Relaxed surfaces of Nb6I13F (Aea2)

Miller indices refer to the conventional cell with roughly a = 12.4 Å, b = 15.6 Å, c = 15.5 Å. A slab's termination, or an adsorbate's site, needn't be the most stable one. Unless it was free, the lattice is the bulk crystal's, which may come from another functional.

A (010) slab (4 F, 52 I and 24 Nb atoms), relaxed in r2SCAN:
80
Lattice="12.2714 0 0 0 15.5386 0 0 0 29.2096" pbc="T T F"
I 5.787 1.846 7.385
I 0.152 5.837 7.406
I 0.349 9.615 7.385
I 5.983 13.606 7.406
I 3.365 7.534 8.817
I 2.771 15.303 8.817
I 2.638 3.581 8.862
I 3.497 11.35 8.862
Nb 7.017 0.026 9.179
I 9.125 1.898 9.228
Nb 11.39 7.795 9.179
I 9.282 9.668 9.228
I 9.252 5.911 9.278
I 9.155 13.681 9.278
Nb 4.693 1.499 9.96
Nb 1.238 6.094 9.988
Nb 1.443 9.268 9.96
Nb 4.898 13.864 9.988
I 6.031 3.861 10.706
F 12.176 4.686 10.74
I 0.105 11.631 10.706
F 6.232 12.455 10.74
Nb 7.486 1.586 11.489
Nb 10.938 6.179 11.483
Nb 10.921 9.355 11.489
Nb 7.469 13.948 11.483
I 3.05 1.725 12.22
I 2.879 5.735 12.206
I 3.086 9.494 12.22
I 3.256 13.504 12.206
Nb 0.88 7.754 12.279
Nb 5.256 15.523 12.279
I 9.375 3.786 12.64
I 9.032 11.556 12.64
I 8.897 7.75 12.653
I 9.51 15.519 12.653
I 6.354 1.895 14.048
I 12.053 9.664 14.048
I 12.003 5.885 14.072
I 6.404 13.654 14.072
I 5.867 5.885 15.138
I 0.269 13.654 15.138
I 0.218 1.895 15.162
I 5.918 9.664 15.162
I 3.239 3.786 16.569
I 2.761 7.75 16.557
I 2.896 11.556 16.569
I 3.374 15.519 16.557
Nb 7.016 7.754 16.93
Nb 11.392 15.523 16.93
I 9.185 1.725 16.989
I 9.015 5.735 17.003
I 9.222 9.494 16.989
I 9.392 13.504 17.003
Nb 1.35 1.586 17.72
Nb 4.802 6.179 17.727
Nb 4.785 9.355 17.72
Nb 1.334 13.948 17.727
I 12.167 3.861 18.504
F 6.04 4.686 18.469
I 6.24 11.631 18.504
F 0.096 12.455 18.469
Nb 10.828 1.499 19.25
Nb 7.374 6.094 19.222
Nb 7.579 9.268 19.25
Nb 11.033 13.864 19.222
I 3.116 5.911 19.931
I 3.02 13.681 19.931
Nb 0.882 0.026 20.03
I 2.989 1.898 19.982
Nb 5.254 7.795 20.03
I 3.146 9.668 19.982
I 8.774 3.581 20.347
I 9.633 11.35 20.347
I 9.5 7.534 20.392
I 8.907 15.303 20.392
I 11.923 1.846 21.825
I 6.288 5.837 21.804
I 6.484 9.615 21.825
I 12.119 13.606 21.804

A (031) slab (6 F, 78 I and 36 Nb atoms), relaxed in r2SCAN with the first 88 atoms held:
120
Lattice="12.2714 0 0 0 24.5679 0 0 0 34.5778" pbc="T T F"
I 2.779 6.634 11.79
Nb 7.03 6.882 12.132
F 0 11.808 12.117
I 0.252 0.713 12.302
Nb 4.747 8.584 12.372
I 6.136 11.032 12.375
Nb 10.99 13.425 12.375
Nb 0.895 15.228 12.603
I 9.098 5.064 12.844
I 8.915 15.235 13.026
I 3.35 2.893 13.065
I 2.963 13.347 13.124
Nb 4.855 5.576 13.396
I 0.184 21.692 13.498
I 12.02 17.561 13.711
Nb 7.525 9.075 13.846
I 9.225 1.253 14.085
I 9.486 11.477 14.249
I 3.357 23.831 14.246
I 3.09 9.553 14.418
F 6.136 4.437 14.573
Nb 11.377 24.079 14.588
Nb 1.389 1.213 14.829
I 0 3.662 14.831
Nb 7.417 6.055 14.831
I 5.884 17.91 14.759
I 12.087 13.972 14.907
Nb 5.241 7.857 15.059
I 9.309 22.262 15.3
I 9.492 7.864 15.482
I 2.785 20.09 15.521
I 3.173 5.976 15.58
Nb 1.281 22.773 15.852
I 5.952 14.322 15.955
I 6.388 10.19 16.167
Nb 10.882 1.704 16.302
I 9.182 18.45 16.541
I 8.921 4.106 16.705
I 2.779 16.46 16.702
I 3.046 2.182 16.874
Nb 7.03 16.708 17.045
F 0 21.634 17.029
I 0.252 10.54 17.215
Nb 4.747 18.41 17.285
I 6.136 20.859 17.288
Nb 10.99 23.252 17.288
I 6.32 6.602 17.363
Nb 0.895 0.487 17.515
I 9.098 14.891 17.756
I 8.915 0.493 17.938
I 3.35 12.72 17.978
I 2.963 23.174 18.037
Nb 4.855 15.403 18.308
I 0.184 6.951 18.411
I 12.02 2.82 18.623
Nb 7.525 18.901 18.758
I 9.225 11.079 18.997
I 3.357 9.089 19.158
I 9.486 21.304 19.162
I 3.09 19.379 19.33
Nb 11.377 9.337 19.501
F 6.136 14.263 19.485
I 5.884 3.169 19.671
Nb 1.389 11.04 19.741
I 0 13.488 19.744
Nb 7.417 15.881 19.744
I 12.087 23.799 19.819
Nb 5.241 17.684 19.972
I 9.309 7.52 20.212
I 2.785 5.349 20.434
I 9.492 17.69 20.395
I 3.173 15.803 20.493
Nb 1.281 8.032 20.764
I 5.952 24.148 20.867
I 6.388 20.017 21.08
Nb 10.882 11.531 21.215
I 9.182 3.708 21.453
I 2.779 1.718 21.615
I 8.921 13.933 21.618
I 3.046 12.009 21.786
F 0 6.893 21.942
Nb 7.03 1.967 21.957
Nb 4.747 3.669 22.197
I 6.136 6.117 22.2
Nb 10.99 8.51 22.2
I 6.32 16.428 22.275
Nb 0.895 10.313 22.428
I 8.915 10.32 22.851
I 0.268 15.511 7.365
I 0.178 11.866 8.564
I 9.185 16.101 9.24
I 3.336 14.077 9.296
Nb 11.375 14.256 9.703
I 5.87 8.086 9.833
I 12.249 18.431 9.937
Nb 1.289 15.892 9.96
I 9.279 12.434 10.389
I 2.762 10.293 10.614
Nb 1.281 12.924 10.936
I 5.947 4.498 11.038
Nb 10.953 16.358 11.414
I 9.193 8.618 11.625
I 3.052 16.982 11.855
I 9.107 0.149 22.629
I 2.969 8.43 22.944
I 3.358 22.657 23.068
Nb 4.834 0.59 23.219
I 12.009 12.649 23.541
Nb 7.534 4.166 23.67
I 9.517 6.554 24.06
I 3.086 4.612 24.253
F 6.136 24.058 24.377
Nb 7.451 1.061 24.676
I 12.086 9.062 24.729
Nb 5.244 2.922 24.901
I 9.487 2.934 25.282
I 3.178 1.037 25.407
I 6.412 5.252 26.011
I 8.908 23.68 26.204
I 6.355 1.656 27.174

A (120) slab (4 F, 52 I and 24 Nb atoms), relaxed in r2SCAN with the first 43 atoms held:
80
Lattice="15.5386 0 0 -7.7693 14.5229 0 0 0 30.9352" pbc="T T F"
Nb -0.003 1.992 12.043
Nb 6.227 6.487 12.144
Nb 9.404 6.568 12.218
Nb 7.766 8.826 12.718
I 13.672 0.067 12.941
I 1.916 0.124 12.978
I -1.815 3.849 13.133
I 1.946 3.793 13.064
I 5.954 3.886 13.156
I 9.715 3.971 13.177
I 3.905 7.246 13.543
F 10.857 7.246 13.543
I 9.715 10.52 13.908
I 5.954 10.606 13.93
I -1.815 10.642 13.953
I 1.946 10.698 14.021
I -1.866 14.425 14.144
I 1.916 14.367 14.108
Nb 7.766 5.665 14.368
Nb 9.404 7.923 14.867
Nb 6.227 8.004 14.942
Nb -0.003 12.499 15.042
I 9.686 5.62 16.456
I 5.903 5.677 16.492
I 0.124 1.296 16.666
I 11.845 1.287 16.693
I -3.694 8.573 16.654
I 0.124 8.553 16.673
Nb -1.542 10.841 16.738
Nb 1.635 10.943 16.778
I -3.864 12.43 16.824
F 3.088 12.43 16.824
Nb 1.635 13.917 16.87
Nb -1.542 14.019 16.911
I 4.076 1.764 16.995
I 7.893 1.784 16.975
I 7.893 9.041 16.982
I 4.076 9.05 16.956
I -1.866 4.66 17.156
I 1.916 4.718 17.192
Nb -0.003 12.361 18.606
Nb 13.996 2.333 18.707
Nb 1.635 2.414 18.781
I 13.638 0.221 7.443
I 1.909 0.321 7.44
I 1.898 4.012 7.537
I -1.895 4.053 7.579
Nb -0.017 2.135 8.452
I 4.067 5.427 10.13
I 7.891 5.452 10.11
I 7.812 12.707 10.13
Nb 1.674 0.567 10.211
Nb 14.081 0.552 10.202
F 3.075 2.094 10.249
I -3.773 13.369 10.181
I 11.655 1.968 10.264
Nb -1.555 3.64 10.347
Nb 1.624 3.564 10.298
I 0.1 5.927 10.409
I 11.841 5.887 10.438
I 5.905 8.808 10.574
I 9.699 8.865 10.635
Nb -0.01 4.697 19.263
I -1.87 10.43 19.509
I 1.919 10.497 19.54
I 1.946 14.169 19.627
I -1.806 14.228 19.701
I 5.967 14.229 19.691
I -5.799 14.318 19.706
F 3.087 3.08 20.07
I 11.668 3.1 20.171
I 1.896 6.388 20.471
I -1.917 6.383 20.567
Nb 0.02 1.451 20.928
Nb -1.443 3.748 21.436
Nb 1.674 3.772 21.432
I 3.996 4.555 22.93
I 1.934 1.462 23.003
I 13.66 1.5 23.079
I 0.044 4.84 23.544

A (111) slab (4 F, 52 I and 24 Nb atoms), relaxed in r2SCAN with the first 28 atoms held:
80
Lattice="10.9859 0 0 -0.0032 16.4705 0 0 0 30.4885" pbc="T T F"
I 1.823 2.219 12.092
I 1.467 14.318 12.431
I 1.529 6.056 12.452
Nb 1.694 11.499 12.469
Nb 9.896 10.899 12.56
F 7.681 1.267 12.779
F 2.187 9.502 12.779
I 8.666 13.39 13.003
Nb 6.119 2.55 13.267
I 7.894 4.693 13.393
I 9.989 8.346 13.794
I 4.498 0.385 14.04
I 4.242 12.016 14.146
I 4.21 4.247 14.482
I 0.36 11.567 14.913
I 10.748 2.91 15.575
I 6.961 10.224 16.139
I 7.024 1.971 16.168
I 6.533 14.13 16.431
I 1.042 6.27 16.767
I 3.175 9.759 17.124
Nb 4.956 11.924 17.189
I 8.26 5.453 17.302
I 2.765 13.688 17.302
I 2.402 1.186 17.626
Nb 1.095 3.693 17.926
Nb 9.353 2.957 18.008
I 9.704 0.153 18.189
I 10.665 10.232 7.407
I 6.923 1.15 7.916
I 7.004 9.313 8.142
I 6.512 5.012 8.215
I 1.011 13.597 8.568
I 3.182 0.7 8.852
Nb 5.017 2.817 9.132
I 2.786 4.524 9.063
I 8.231 12.763 9.13
I 2.376 8.511 9.421
Nb 1.055 11.014 9.743
Nb 9.272 10.247 9.845
I 9.693 7.455 10.042
I 9.212 3.262 10.272
I 9.692 16.12 10.43
I 3.691 11.744 10.508
Nb 7.188 1.37 10.765
Nb 6.621 4.174 10.941
Nb 10.428 13.075 10.853
I 5.846 15.399 10.931
Nb 4.382 1.307 11.371
I 5.242 6.554 11.457
Nb 0.619 8.877 11.555
Nb 3.866 4.122 11.679
I 7.302 10.084 11.832
I 9.217 12.408 18.444
I 9.719 8.798 18.625
I 3.712 4.44 18.713
Nb 7.2 10.501 18.92
Nb 10.451 5.747 19.05
Nb 6.621 13.298 19.104
I 5.868 8.064 19.151
Nb 4.398 10.442 19.559
I 5.268 15.686 19.648
Nb 0.624 1.556 19.74
I 7.314 2.757 19.944
Nb 3.871 13.257 19.856
I 1.85 11.343 20.332
I 1.465 6.988 20.611
I 1.557 15.163 20.64
Nb 9.898 3.566 20.748
Nb 1.734 4.166 20.679
F 2.182 2.144 20.95
F 7.673 10.45 20.961
I 8.657 6.057 21.192
Nb 6.092 11.732 21.329
I 7.949 13.787 21.636
I 9.997 1.004 21.978
I 4.655 9.557 22.313
I 4.043 4.563 22.411
I 4.268 13.383 22.688
I 0.359 4.239 23.101
